Relaxed structures from a DFT study of Al in place of Hf at the 180° domain wall on (100) in polar orthorhombic (Pca21) HfO2

They can include metastable forms and reference structures, such as a clean host or a free molecule. Learned potentials proposed many of the starting structures, and made any amorphous part.

The defect with the wall at one place (AlHf63O128, charge -1), relaxed in r2SCAN+rVV10:
192
Lattice="5.0433 5.0175 0 -5.0433 5.0175 0 -0.0796 -0.0986 41.7542" pbc="T T T"
Hf 0.073 4.926 0.156
Hf 0.074 9.943 0.155
O -2.812 5.775 0.613
O 2.23 5.775 0.613
O -1.264 3.397 1.257
O -1.264 8.414 1.257
O 1.255 3.591 1.362
O 1.255 8.609 1.362
O -0.492 0.78 1.944
O -0.492 5.797 1.944
Hf -2.423 4.878 2.429
Hf 2.62 4.878 2.429
Hf 0.051 2.557 2.77
Hf 0.051 7.575 2.77
O -3.099 6.614 3.244
O 1.945 6.614 3.244
O -1.184 3.932 3.851
O 3.859 3.932 3.85
O -3.711 3.915 3.977
O 1.332 3.914 3.978
O -0.603 1.574 4.529
O -0.603 6.592 4.529
Hf -2.45 2.549 5.037
Hf -2.45 7.567 5.037
Hf 0.077 4.876 5.386
Hf 0.077 9.894 5.386
O -3.12 5.851 5.883
O 1.923 5.85 5.883
O -1.184 3.501 6.443
O -1.184 8.519 6.443
O 1.337 3.505 6.591
O 1.337 8.523 6.591
O -0.596 0.833 7.147
O -0.596 5.851 7.147
Hf -2.44 4.872 7.658
Hf 2.603 4.872 7.658
Hf 0.085 2.544 8.004
Hf 0.085 7.562 8.004
O -3.109 6.591 8.499
O 1.934 6.591 8.499
O -1.176 3.914 9.053
O 3.867 3.914 9.053
O -3.698 3.917 9.196
O 1.345 3.917 9.197
O -0.575 1.575 9.777
O -0.575 6.592 9.777
Hf -2.432 2.546 10.277
Hf -2.432 7.563 10.277
Hf 0.099 4.871 10.621
Hf 0.099 9.888 10.621
O -3.072 5.818 11.092
O 1.972 5.817 11.091
O -1.175 3.52 11.668
O -1.175 8.537 11.669
O 1.344 3.477 11.782
O 1.344 8.494 11.781
O -0.477 0.783 12.444
O -0.476 5.801 12.443
Hf -2.432 4.878 12.887
Hf 2.611 4.878 12.887
Hf 0.132 2.558 13.22
Hf 0.13 7.576 13.219
O -2.797 6.722 13.593
O 2.244 6.722 13.593
O -1.266 3.778 14.335
O 3.777 3.779 14.336
O -3.789 4.116 14.338
O 1.255 4.115 14.34
O 0.262 1.698 15.078
O 0.259 6.714 15.077
Hf 2.39 2.55 15.496
Hf 2.388 7.568 15.496
Hf -0.102 4.873 15.827
Hf -0.101 9.891 15.831
O -2.054 5.788 16.222
O 2.987 5.788 16.225
O 1.165 3.462 16.897
O 1.163 8.478 16.89
O -1.358 3.512 17.006
O -1.358 8.531 17.008
O 0.544 0.797 17.574
O 0.546 5.807 17.574
Hf -2.633 4.852 18.096
Hf 2.409 4.851 18.097
Hf -0.103 2.534 18.439
Hf -0.107 7.537 18.442
O -1.964 6.579 18.892
O 3.095 6.571 18.894
O -3.888 3.901 19.458
O 1.16 3.904 19.486
O -1.361 3.893 19.635
O 3.676 3.884 19.636
O 0.584 1.552 20.164
O 0.583 6.554 20.163
Hf -2.622 2.529 20.715
Hf 2.413 2.533 20.726
Hf -0.108 9.884 21.04
Hf -0.09 4.85 21.081
O -1.918 5.848 21.532
O 3.097 5.833 21.543
O 1.15 8.519 22.018
O 1.167 3.481 22.105
O -1.358 3.481 22.265
O -1.363 8.527 22.27
O 0.593 0.82 22.762
O 0.596 5.844 22.798
Hf -2.623 4.856 23.319
Hf 2.43 4.857 23.361
Hf -0.116 2.447 23.732
Hf -0.111 7.564 23.666
O -1.978 6.607 24.173
O 3.087 6.574 24.163
O -3.802 3.767 24.541
O 1.164 3.851 24.719
O -1.357 3.92 24.883
O 3.763 3.97 24.964
O 0.513 1.412 25.442
O 0.556 6.53 25.396
Hf -2.716 2.591 25.916
Hf 2.405 2.557 25.93
Hf -0.145 4.874 26.269
Al 4.682 5.037 26.386
O -1.938 5.893 26.798
O 3.042 5.888 26.781
O 1.027 8.615 27.218
O 1.084 3.502 27.323
O -1.464 3.525 27.491
O 3.6 3.568 27.479
O 0.427 0.834 27.992
O 0.542 5.891 28.023
Hf -2.768 4.904 28.457
Hf 2.353 4.905 28.511
Hf -0.191 2.552 28.845
Hf -0.19 7.602 28.803
O -2.043 6.607 29.363
O 3.028 6.597 29.407
O -3.974 3.917 29.903
O 1.075 3.928 29.924
O -1.457 3.939 30.088
O 3.599 3.933 30.091
O 0.508 1.573 30.626
O 0.488 6.607 30.627
Hf 2.342 2.554 31.105
Hf 2.332 7.579 31.112
Hf -0.182 4.891 31.443
Hf 4.862 4.888 31.458
O -2.017 5.874 32.001
O 3.032 5.876 32.004
O 1.083 3.523 32.535
O 1.081 8.548 32.536
O -1.44 3.518 32.701
O -1.438 8.535 32.7
O 0.507 0.851 33.249
O 0.509 5.869 33.247
Hf -2.694 4.894 33.731
Hf 2.346 4.892 33.729
Hf -0.173 2.564 34.072
Hf -0.172 7.578 34.074
O -2.007 6.596 34.617
O 3.035 6.595 34.617
O -3.95 3.922 35.153
O 1.093 3.923 35.155
O -1.429 3.935 35.31
O 3.614 3.934 35.31
O 0.513 1.581 35.87
O 0.512 6.599 35.871
Hf -2.688 2.555 36.348
Hf 2.355 2.556 36.349
Hf -0.161 4.883 36.697
Hf 4.883 4.883 36.696
O -2.004 5.862 37.229
O 3.04 5.862 37.229
O 1.101 3.522 37.774
O 1.1 8.539 37.773
O -1.426 3.5 37.902
O -1.426 8.518 37.902
O 0.491 0.819 38.511
O 0.491 5.837 38.511
Hf -2.661 4.878 38.964
Hf 2.383 4.879 38.965
Hf -0.184 2.557 39.306
Hf -0.184 7.574 39.306
O -2.112 6.651 39.812
O 2.932 6.65 39.812
O -3.866 3.845 40.39
O 1.177 3.846 40.39
O -1.348 4.035 40.498
O 3.696 4.035 40.498
O 0.214 1.661 41.141
O 0.213 6.679 41.141
Hf -2.683 2.511 41.579
Hf 2.36 2.511 41.579

The defect with the wall at one place (AlHf63O128, charge -1), relaxed in r2SCAN+rVV10:
192
Lattice="5.0433 5.0175 0 -5.0433 5.0175 0 -0.0796 -0.0986 41.7542" pbc="T T T"
Hf 0.08 4.917 0.174
Hf 0.08 9.935 0.173
O -2.823 5.763 0.607
O 2.219 5.763 0.607
O -1.262 8.41 1.25
O -1.262 3.393 1.25
O 1.256 3.579 1.36
O 1.256 8.598 1.36
O -0.504 0.776 1.934
O -0.503 5.793 1.935
Hf -2.433 4.871 2.446
Hf 2.61 4.87 2.446
Hf 0.041 2.548 2.788
Hf 0.042 7.566 2.787
O -3.114 6.605 3.235
O 1.93 6.607 3.235
O -1.198 3.925 3.848
O 3.846 3.925 3.845
O -3.725 3.904 3.978
O 1.318 3.904 3.977
O -0.627 1.563 4.516
O -0.626 6.58 4.515
Hf -2.47 2.542 5.057
Hf -2.469 7.56 5.056
Hf 0.054 4.869 5.402
Hf 0.054 9.888 5.405
O -3.148 5.846 5.879
O 1.89 5.847 5.876
O -1.21 3.493 6.441
O -1.209 8.51 6.433
O 1.31 3.503 6.598
O 1.311 8.523 6.601
O -0.638 0.836 7.127
O -0.64 5.847 7.128
Hf -2.472 4.865 7.681
Hf 2.571 4.866 7.679
Hf 0.045 2.539 8.022
Hf 0.05 7.542 8.025
O -3.173 6.566 8.505
O 1.888 6.575 8.502
O 3.834 3.904 9.027
O -1.215 3.908 9.056
O -3.731 3.892 9.225
O 1.305 3.903 9.223
O -0.652 1.553 9.742
O -0.65 6.555 9.741
Hf -2.471 2.541 10.312
Hf -2.48 7.554 10.302
Hf 0.054 9.895 10.623
Hf 0.035 4.859 10.665
O -3.159 5.845 11.137
O 1.855 5.861 11.127
O -1.204 8.532 11.596
O -1.222 3.493 11.685
O 1.303 3.49 11.852
O 1.308 8.537 11.858
O -0.652 0.833 12.345
O -0.656 5.856 12.382
Hf -2.486 4.866 12.948
Hf 2.567 4.865 12.905
Hf 0.062 2.454 13.319
Hf 0.058 7.571 13.251
O -3.143 6.583 13.752
O 1.922 6.616 13.762
O 3.747 3.772 14.122
O -1.218 3.86 14.304
O 1.303 3.93 14.47
O -3.818 3.979 14.551
O -0.569 1.42 15.029
O -0.61 6.538 14.983
Hf -2.459 2.568 15.516
Hf -2.38 7.617 15.502
Hf 0.093 4.883 15.856
Al -4.737 5.044 15.974
O -3.096 5.897 16.368
O 1.884 5.903 16.386
O -1.078 8.631 16.799
O -1.136 3.513 16.909
O 1.412 3.533 17.076
O -3.652 3.578 17.065
O -0.479 0.845 17.582
O -0.594 5.902 17.611
Hf 2.715 4.915 18.043
Hf -2.405 4.916 18.097
Hf 0.139 2.564 18.432
Hf 0.139 7.614 18.389
O 1.995 6.621 18.948
O -3.077 6.611 18.991
O -1.126 3.939 19.512
O 3.922 3.927 19.489
O -3.652 3.947 19.673
O 1.405 3.953 19.669
O -0.554 1.587 20.22
O -0.534 6.62 20.221
Hf -2.394 2.565 20.69
Hf -2.384 7.591 20.696
Hf -4.91 4.898 21.045
Hf 0.134 4.9 21.03
O -3.072 5.88 21.584
O 1.977 5.878 21.581
O -1.134 3.535 22.123
O -1.132 8.559 22.123
O 1.389 3.524 22.272
O 1.386 8.54 22.272
O -0.539 0.85 22.86
O -0.541 5.868 22.857
Hf -2.396 4.9 23.312
Hf 2.645 4.902 23.314
Hf 0.128 2.58 23.655
Hf 0.128 7.594 23.658
O -3.049 6.636 24.172
O 1.992 6.636 24.172
O -1.152 3.916 24.747
O 3.891 3.915 24.745
O -3.675 3.967 24.855
O 1.368 3.968 24.855
O -0.459 1.64 25.523
O -0.459 6.657 25.524
Hf -2.414 2.556 25.925
Hf -2.415 7.572 25.924
Hf -4.906 4.877 26.255
Hf 0.138 4.877 26.256
O -2.783 5.732 26.673
O 2.261 5.733 26.672
O 1.264 3.313 27.41
O -1.258 3.651 27.415
O 1.264 8.331 27.41
O -1.258 8.669 27.414
O 0.272 0.709 28.155
O 0.273 5.726 28.155
Hf -2.661 4.87 28.535
Hf 2.383 4.87 28.534
Hf -0.1 2.551 28.865
Hf -0.1 7.569 28.865
O -2.056 6.645 29.307
O 2.987 6.646 29.307
O -3.882 3.953 29.968
O 1.161 3.953 29.967
O -1.363 3.909 30.079
O 3.68 3.909 30.079
O 0.532 1.61 30.657
O 0.532 6.628 30.658
Hf -2.642 2.559 31.132
Hf 2.402 2.559 31.131
Hf -0.114 4.884 31.476
Hf -0.114 9.902 31.476
O -1.974 5.853 31.973
O 3.069 5.853 31.973
O 1.146 3.511 32.552
O 1.146 8.528 32.552
O -1.377 3.516 32.694
O -1.377 8.533 32.694
O 0.554 0.839 33.251
O 0.554 5.856 33.251
Hf -2.643 4.883 33.749
Hf 2.4 4.883 33.749
Hf -0.122 2.555 34.095
Hf -0.122 7.572 34.095
O -1.969 6.597 34.603
O 3.074 6.597 34.603
O -3.905 3.924 35.157
O 1.138 3.924 35.156
O -1.385 3.926 35.305
O 3.659 3.926 35.305
O 0.548 1.577 35.867
O 0.549 6.595 35.867
Hf -2.651 2.554 36.366
Hf 2.393 2.554 36.366
Hf -0.128 4.881 36.716
Hf 4.915 4.881 36.716
O -1.978 5.853 37.221
O 3.066 5.854 37.221
O 1.128 3.513 37.77
O 1.128 8.53 37.77
O -1.399 3.498 37.898
O -1.399 8.515 37.897
O 0.511 0.814 38.507
O 0.512 5.832 38.507
Hf -2.64 4.87 38.983
Hf 2.404 4.87 38.983
Hf -0.169 2.549 39.324
Hf -0.169 7.567 39.324
O -2.104 6.65 39.805
O 2.94 6.649 39.806
O -3.852 3.836 40.386
O 1.191 3.837 40.386
O -1.332 4.032 40.491
O 3.711 4.032 40.491
O 0.213 1.654 41.137
O 0.211 6.671 41.137
Hf -2.679 2.499 41.597
Hf 2.365 2.5 41.596

The defect with the wall at one place (AlHf63O128, charge -1), relaxed in r2SCAN+rVV10:
192
Lattice="5.0433 5.0175 0 -5.0433 5.0175 0 -0.0796 -0.0986 41.7542" pbc="T T T"
Hf 0.085 4.918 0.165
Hf 0.085 9.935 0.165
O -2.805 5.768 0.611
O 2.238 5.768 0.611
O -1.251 3.395 1.255
O -1.251 8.412 1.255
O 1.268 3.585 1.361
O 1.268 8.602 1.361
O -0.483 0.778 1.942
O -0.483 5.796 1.942
Hf -2.414 4.875 2.438
Hf 2.629 4.876 2.438
Hf 0.062 2.554 2.78
Hf 0.061 7.571 2.78
O -3.089 6.613 3.242
O 1.955 6.613 3.242
O -1.174 3.932 3.851
O 3.869 3.932 3.851
O -3.702 3.913 3.978
O 1.341 3.913 3.978
O -0.595 1.573 4.527
O -0.595 6.59 4.527
Hf -2.441 2.551 5.048
Hf -2.441 7.569 5.048
Hf 0.086 4.877 5.397
Hf 0.086 9.895 5.397
O -3.112 5.852 5.881
O 1.932 5.851 5.881
O -1.176 3.503 6.445
O -1.176 8.52 6.445
O 1.345 3.509 6.593
O 1.345 8.526 6.593
O -0.588 0.837 7.146
O -0.588 5.855 7.146
Hf -2.433 4.876 7.67
Hf 2.61 4.876 7.67
Hf 0.092 2.547 8.017
Hf 0.092 7.565 8.016
O -3.1 6.597 8.499
O 1.941 6.596 8.499
O -1.169 3.92 9.055
O 3.874 3.921 9.056
O -3.692 3.922 9.198
O 1.351 3.921 9.2
O -0.568 1.579 9.778
O -0.569 6.598 9.777
Hf -2.426 2.554 10.29
Hf -2.426 7.572 10.29
Hf -4.938 4.878 10.636
Hf 0.105 4.879 10.634
O -3.066 5.826 11.093
O 1.979 5.823 11.093
O -1.171 3.529 11.671
O -1.171 8.545 11.675
O 1.348 3.486 11.787
O 1.349 8.5 11.783
O -0.47 0.794 12.447
O -0.469 5.813 12.443
Hf -2.428 4.891 12.901
Hf 2.615 4.886 12.902
Hf 0.133 2.572 13.233
Hf 0.14 7.583 13.237
O -2.8 6.734 13.601
O 2.259 6.733 13.595
O -1.262 3.798 14.342
O 3.776 3.783 14.345
O -3.79 4.13 14.328
O 1.257 4.126 14.349
O 0.258 1.714 15.084
O 0.275 6.717 15.081
Hf -2.645 2.565 15.509
Hf 2.38 2.567 15.517
Hf -0.107 9.905 15.83
Hf -0.095 4.883 15.862
O -2.043 5.81 16.228
O 2.983 5.798 16.238
O 1.163 3.476 16.921
O 1.156 8.509 16.856
O -1.36 3.517 17.02
O -1.363 8.555 17.027
O 0.544 0.806 17.566
O 0.541 5.834 17.604
Hf -2.637 4.869 18.098
Hf 2.411 4.87 18.125
Hf -0.122 2.486 18.491
Hf -0.11 7.597 18.451
O -2.008 6.646 18.907
O 3.053 6.607 18.894
O -3.825 3.828 19.378
O 1.165 3.876 19.51
O -1.356 3.946 19.632
O 3.746 4.006 19.71
O 0.461 1.462 20.21
O 0.522 6.569 20.182
Hf -2.711 2.615 20.681
Hf 2.419 2.56 20.698
Hf -0.121 4.872 21.045
Al 4.596 5.109 21.105
O -1.964 5.87 21.542
O 2.977 5.888 21.532
O 1.125 3.471 22.1
O 1.131 8.451 22.133
O -1.403 3.522 22.235
O -1.384 8.609 22.211
O 0.412 0.774 22.715
O 0.504 5.823 22.821
Hf -2.746 4.866 23.221
Hf 2.36 4.879 23.286
Hf -0.167 2.516 23.601
Hf -0.162 7.587 23.577
O -2.059 6.601 24.112
O 3.035 6.583 24.159
O -3.959 3.925 24.71
O 1.089 3.905 24.694
O -1.438 3.916 24.838
O 3.612 3.912 24.851
O 0.508 1.556 25.383
O 0.504 6.593 25.396
Hf 2.352 2.531 25.864
Hf 2.348 7.567 25.876
Hf -0.168 4.871 26.205
Hf 4.875 4.865 26.228
O -2.008 5.851 26.759
O 3.038 5.859 26.767
O 1.094 3.503 27.299
O 1.095 8.522 27.314
O -1.427 3.502 27.463
O -1.428 8.518 27.465
O 0.521 0.835 28.01
O 0.514 5.847 28.01
Hf -2.683 4.877 28.495
Hf 2.354 4.876 28.491
Hf -0.16 2.547 28.836
Hf -0.16 7.561 28.84
O -1.997 6.578 29.382
O 3.046 6.578 29.382
O -3.941 3.911 29.921
O 1.101 3.909 29.919
O -1.419 3.915 30.08
O 3.623 3.915 30.081
O 0.526 1.566 30.626
O 0.527 6.583 30.627
Hf -2.678 2.54 31.116
Hf 2.364 2.541 31.116
Hf -0.154 4.872 31.46
Hf 4.889 4.872 31.459
O -1.99 5.855 31.997
O 3.053 5.855 31.998
O 1.108 3.507 32.536
O 1.108 8.524 32.536
O -1.413 3.501 32.695
O -1.413 8.519 32.696
O 0.532 0.834 33.244
O 0.531 5.851 33.244
Hf -2.672 4.876 33.737
Hf 2.372 4.876 33.737
Hf -0.15 2.545 34.081
Hf -0.15 7.563 34.081
O -1.988 6.582 34.612
O 3.056 6.583 34.612
O -3.93 3.911 35.152
O 1.113 3.91 35.152
O -1.408 3.919 35.307
O 3.635 3.919 35.307
O 0.532 1.567 35.866
O 0.532 6.585 35.866
Hf -2.669 2.545 36.356
Hf 2.374 2.545 36.356
Hf -0.143 4.872 36.704
Hf 4.9 4.871 36.705
O -1.987 5.85 37.225
O 3.056 5.85 37.225
O 1.117 3.51 37.771
O 1.117 8.528 37.771
O -1.41 3.491 37.9
O -1.41 8.508 37.901
O 0.506 0.81 38.508
O 0.506 5.827 38.508
Hf -2.645 4.869 38.973
Hf 2.398 4.869 38.973
Hf -0.17 2.547 39.315
Hf -0.17 7.564 39.315
O -2.102 6.644 39.809
O 2.942 6.644 39.809
O -3.852 3.837 40.389
O 1.191 3.837 40.389
O -1.333 4.028 40.496
O 3.71 4.028 40.496
O 0.22 1.653 41.139
O 0.22 6.671 41.139
Hf -2.67 2.504 41.588
Hf 2.374 2.504 41.588

The defect with the wall at one place (AlHf63O128, charge -1), relaxed in r2SCAN+rVV10:
192
Lattice="5.0433 5.0175 0 -5.0433 5.0175 0 -0.0796 -0.0986 41.7542" pbc="T T T"
Hf 0.084 4.916 0.166
Hf 0.084 9.934 0.166
O -2.808 5.767 0.612
O 2.235 5.767 0.612
O -1.254 3.393 1.256
O -1.254 8.41 1.256
O 1.266 3.583 1.362
O 1.265 8.601 1.362
O -0.486 0.777 1.942
O -0.486 5.794 1.942
Hf -2.417 4.874 2.439
Hf 2.626 4.874 2.439
Hf 0.058 2.552 2.781
Hf 0.058 7.569 2.781
O -3.093 6.611 3.243
O 1.95 6.611 3.243
O -1.178 3.93 3.852
O 3.865 3.93 3.852
O -3.706 3.91 3.98
O 1.337 3.91 3.98
O -0.601 1.571 4.526
O -0.601 6.588 4.526
Hf -2.446 2.549 5.049
Hf -2.446 7.567 5.05
Hf 0.08 4.876 5.398
Hf 0.08 9.893 5.398
O -3.12 5.852 5.884
O 1.923 5.852 5.884
O -1.182 3.501 6.446
O -1.182 8.519 6.446
O 1.34 3.509 6.598
O 1.34 8.526 6.598
O -0.6 0.837 7.141
O -0.6 5.855 7.141
Hf -2.441 4.875 7.672
Hf 2.603 4.875 7.672
Hf 0.082 2.544 8.018
Hf 0.082 7.563 8.018
O -3.117 6.59 8.505
O 1.925 6.589 8.505
O -1.177 3.919 9.057
O 3.865 3.92 9.059
O -3.7 3.917 9.21
O 1.343 3.916 9.212
O -0.593 1.568 9.761
O -0.594 6.586 9.761
Hf -2.438 2.55 10.293
Hf -2.437 7.567 10.294
Hf 0.091 4.879 10.638
Hf 0.09 9.896 10.641
O -3.106 5.848 11.118
O 1.939 5.846 11.118
O -1.171 3.507 11.672
O -1.172 8.523 11.675
O 1.348 3.506 11.819
O 1.348 8.52 11.815
O -0.573 0.83 12.396
O -0.57 5.846 12.393
Hf -2.429 4.873 12.912
Hf 2.612 4.871 12.915
Hf 0.102 2.55 13.26
Hf 0.102 7.561 13.261
O -3.065 6.624 13.71
O 1.975 6.618 13.713
O -1.175 3.9 14.292
O 3.867 3.897 14.295
O -3.697 3.946 14.39
O 1.342 3.945 14.412
O -0.469 1.615 15.059
O -0.471 6.632 15.065
Hf -2.429 2.538 15.523
Hf -2.437 7.56 15.528
Hf -4.91 4.852 15.841
Hf 0.13 4.856 15.879
O -2.788 5.713 16.21
O 2.252 5.71 16.229
O 1.247 8.323 16.925
O 1.25 3.3 16.977
O -1.268 3.625 16.968
O -1.273 8.656 16.973
O 0.265 0.69 17.681
O 0.253 5.737 17.716
Hf -2.651 4.866 18.124
Hf 2.393 4.861 18.142
Hf -0.115 2.483 18.497
Hf -0.099 7.606 18.469
O 2.972 6.647 18.841
O -2.086 6.69 18.862
O -3.835 3.88 19.436
O 1.168 3.908 19.537
O -1.351 3.929 19.626
O 3.739 4 19.701
O 0.436 1.499 20.23
O 0.5 6.604 20.209
Hf -2.707 2.622 20.687
Hf 2.417 2.567 20.701
Hf -0.117 4.875 21.043
Al 4.598 5.109 21.093
O -1.975 5.862 21.521
O 2.972 5.88 21.515
O 1.137 3.47 22.108
O -1.388 3.526 22.231
O 1.157 8.427 22.166
O -1.367 8.612 22.202
O 0.414 0.764 22.711
O 0.502 5.814 22.825
Hf -2.737 4.863 23.222
Hf 2.368 4.877 23.282
Hf -0.157 2.513 23.598
Hf -0.15 7.586 23.581
O -2.056 6.603 24.105
O 3.04 6.583 24.152
O -3.949 3.93 24.718
O 1.1 3.905 24.695
O -1.427 3.914 24.835
O 3.621 3.912 24.848
O 0.513 1.557 25.382
O 0.511 6.594 25.396
Hf 2.359 2.531 25.862
Hf 2.357 7.567 25.874
Hf -0.16 4.869 26.203
Hf 4.883 4.864 26.229
O -2.002 5.849 26.756
O 3.043 5.857 26.764
O 1.102 3.501 27.298
O 1.103 8.519 27.316
O -1.419 3.501 27.46
O -1.42 8.516 27.463
O 0.528 0.833 28.009
O 0.52 5.844 28.01
Hf -2.676 4.875 28.494
Hf 2.36 4.875 28.489
Hf -0.153 2.546 28.835
Hf -0.153 7.559 28.839
O -1.991 6.577 29.381
O 3.052 6.577 29.38
O -3.934 3.91 29.921
O 1.108 3.908 29.918
O -1.413 3.914 30.078
O 3.629 3.913 30.079
O 0.531 1.565 30.625
O 0.532 6.582 30.626
Hf -2.672 2.539 31.114
Hf 2.37 2.539 31.115
Hf -0.149 4.87 31.459
Hf 4.894 4.871 31.458
O -1.985 5.853 31.996
O 3.057 5.853 31.997
O 1.113 3.506 32.535
O 1.113 8.523 32.535
O -1.409 3.5 32.694
O -1.409 8.518 32.695
O 0.536 0.833 33.243
O 0.535 5.85 33.244
Hf -2.668 4.875 33.736
Hf 2.376 4.875 33.736
Hf -0.147 2.543 34.081
Hf -0.147 7.561 34.081
O -1.985 6.581 34.611
O 3.059 6.581 34.611
O -3.927 3.909 35.151
O 1.116 3.909 35.151
O -1.405 3.918 35.306
O 3.638 3.918 35.306
O 0.534 1.566 35.866
O 0.535 6.584 35.866
Hf -2.667 2.544 36.356
Hf 2.376 2.543 36.356
Hf -0.142 4.87 36.704
Hf 4.902 4.87 36.704
O -1.986 5.848 37.225
O 3.057 5.848 37.225
O 1.118 3.509 37.771
O 1.118 8.526 37.771
O -1.409 3.489 37.9
O -1.409 8.507 37.9
O 0.506 0.809 38.508
O 0.506 5.826 38.508
Hf -2.645 4.867 38.973
Hf 2.398 4.867 38.973
Hf -0.171 2.545 39.315
Hf -0.17 7.563 39.315
O -2.102 6.643 39.809
O 2.941 6.643 39.809
O -3.853 3.836 40.389
O 1.19 3.835 40.389
O -1.334 4.026 40.496
O 3.71 4.026 40.496
O 0.219 1.652 41.139
O 0.219 6.669 41.139
Hf -2.672 2.502 41.588
Hf 2.372 2.502 41.588

The defect with the wall at one place (AlHf63O128, charge -1), relaxed in r2SCAN+rVV10:
192
Lattice="5.0433 5.0175 0 -5.0433 5.0175 0 -0.0796 -0.0986 41.7542" pbc="T T T"
Hf 0.091 4.922 0.164
Hf 0.091 9.94 0.164
O -2.801 5.774 0.611
O 2.242 5.774 0.611
O -1.25 3.403 1.256
O -1.25 8.421 1.256
O 1.27 3.591 1.363
O 1.27 8.609 1.363
O -0.482 0.787 1.941
O -0.482 5.804 1.942
Hf -2.418 4.888 2.439
Hf 2.626 4.888 2.438
Hf 0.056 2.564 2.781
Hf 0.056 7.582 2.781
O -3.096 6.624 3.245
O 1.947 6.624 3.245
O -1.183 3.945 3.853
O 3.86 3.945 3.853
O -3.713 3.926 3.985
O 1.331 3.926 3.985
O -0.61 1.587 4.528
O -0.61 6.605 4.528
Hf -2.454 2.568 5.052
Hf -2.454 7.585 5.052
Hf 0.068 4.893 5.401
Hf 0.068 9.911 5.401
O -3.136 5.875 5.889
O 1.907 5.875 5.889
O -1.198 3.524 6.45
O -1.198 8.542 6.45
O 1.325 3.532 6.607
O 1.325 8.55 6.608
O -0.62 0.862 7.144
O -0.62 5.879 7.144
Hf -2.46 4.902 7.678
Hf 2.583 4.902 7.678
Hf 0.059 2.57 8.023
Hf 0.059 7.588 8.023
O -3.146 6.612 8.515
O 1.898 6.612 8.515
O -1.203 3.947 9.065
O 3.841 3.947 9.064
O -3.726 3.941 9.227
O 1.317 3.942 9.226
O -0.631 1.595 9.761
O -0.63 6.613 9.761
Hf -2.467 2.58 10.303
Hf 2.577 2.581 10.303
Hf 0.055 4.912 10.646
Hf 0.055 9.928 10.649
O -3.152 5.89 11.137
O 1.889 5.89 11.134
O -1.208 3.543 11.683
O -1.208 8.559 11.682
O 1.314 3.545 11.844
O 1.313 8.564 11.849
O -0.633 0.881 12.379
O -0.634 5.896 12.382
Hf -2.473 4.915 12.929
Hf 2.571 4.915 12.928
Hf 0.05 2.588 13.268
Hf 0.053 7.595 13.278
O -3.162 6.622 13.76
O 1.896 6.631 13.751
O -1.212 3.961 14.305
O 3.834 3.96 14.296
O -3.729 3.951 14.469
O 1.304 3.961 14.459
O -0.638 1.614 14.998
O -0.633 6.622 15.01
Hf -2.466 2.595 15.554
Hf 2.563 2.597 15.552
Hf -4.987 4.937 15.887
Hf 0.041 4.915 15.911
O -3.141 5.903 16.391
O 1.876 5.897 16.359
O -1.218 3.554 16.937
O -1.216 8.585 16.906
O 1.303 3.533 17.067
O 1.317 8.602 17.079
O -0.608 0.872 17.611
O -0.63 5.909 17.664
Hf -2.483 4.914 18.202
Hf 2.552 4.927 18.16
Hf 0.083 7.649 18.476
Hf 0.054 2.553 18.563
O 1.982 6.74 18.879
O -3.078 6.669 19.025
O -1.248 3.89 19.547
O 3.807 3.945 19.521
O 1.258 4.019 19.619
O -3.813 4.111 19.786
O -0.567 1.498 20.267
O -0.282 6.777 20.271
Hf -2.519 2.528 20.739
Hf -2.354 7.614 20.731
Al -0.079 9.905 20.955
Hf 0.01 4.945 21.088
O 2.149 5.704 21.413
O -2.074 5.766 21.515
O 1.305 3.285 22.138
O -1.186 8.787 22.129
O -1.225 3.49 22.186
O 1.326 8.227 22.279
O 0.524 0.688 22.588
O 0.288 5.67 22.998
Hf -2.613 4.801 23.216
Hf 2.343 4.843 23.267
Hf -0.026 2.411 23.544
Hf -0.1 7.567 23.616
O 3.112 6.53 24.055
O -2.054 6.61 24.086
O -3.882 3.925 24.738
O 1.167 3.867 24.701
O -1.35 3.852 24.811
O 3.687 3.866 24.835
O 0.556 1.519 25.363
O 0.589 6.58 25.401
Hf -2.609 2.519 25.845
Hf 2.414 2.501 25.856
Hf -0.1 4.832 26.18
Hf -0.095 9.839 26.218
O -1.941 5.811 26.732
O 3.094 5.822 26.734
O 1.157 3.472 27.288
O 1.176 8.477 27.311
O -1.355 3.47 27.441
O -1.36 8.489 27.454
O 0.589 0.805 27.994
O 0.568 5.81 27.999
Hf -2.616 4.844 28.477
Hf 2.413 4.853 28.472
Hf -0.096 2.518 28.821
Hf -0.095 7.531 28.825
O -1.941 6.552 29.368
O 3.103 6.554 29.365
O -3.882 3.89 29.911
O 1.16 3.886 29.905
O -1.36 3.889 30.064
O 3.681 3.89 30.068
O 0.579 1.544 30.615
O 0.584 6.559 30.617
Hf -2.625 2.521 31.102
Hf 2.418 2.521 31.1
Hf -0.103 4.85 31.447
Hf -0.103 9.867 31.445
O -1.94 5.835 31.987
O 3.102 5.836 31.988
O 1.156 3.489 32.524
O 1.156 8.505 32.526
O -1.367 3.484 32.684
O -1.367 8.502 32.686
O 0.575 0.819 33.235
O 0.574 5.836 33.236
Hf -2.63 4.861 33.726
Hf 2.414 4.861 33.726
Hf -0.11 2.529 34.071
Hf -0.11 7.547 34.071
O -1.952 6.57 34.606
O 3.092 6.57 34.606
O -3.896 3.9 35.143
O 1.148 3.899 35.142
O -1.373 3.907 35.299
O 3.67 3.907 35.299
O 0.564 1.557 35.861
O 0.565 6.574 35.861
Hf -2.64 2.538 36.348
Hf 2.404 2.538 36.348
Hf -0.117 4.864 36.697
Hf -0.117 9.881 36.697
O -1.961 5.844 37.221
O 3.082 5.844 37.222
O 1.141 3.506 37.765
O 1.141 8.523 37.765
O -1.388 3.487 37.896
O -1.388 8.504 37.896
O 0.524 0.807 38.505
O 0.524 5.825 38.505
Hf -2.628 4.867 38.968
Hf 2.416 4.867 38.968
Hf -0.154 2.544 39.31
Hf -0.154 7.562 39.31
O -2.09 6.645 39.808
O 2.954 6.645 39.808
O -3.842 3.841 40.387
O 1.201 3.841 40.387
O -1.322 4.028 40.493
O 3.721 4.028 40.493
O 0.229 1.658 41.139
O 0.229 6.675 41.139
Hf -2.663 2.509 41.585
Hf 2.38 2.509 41.585
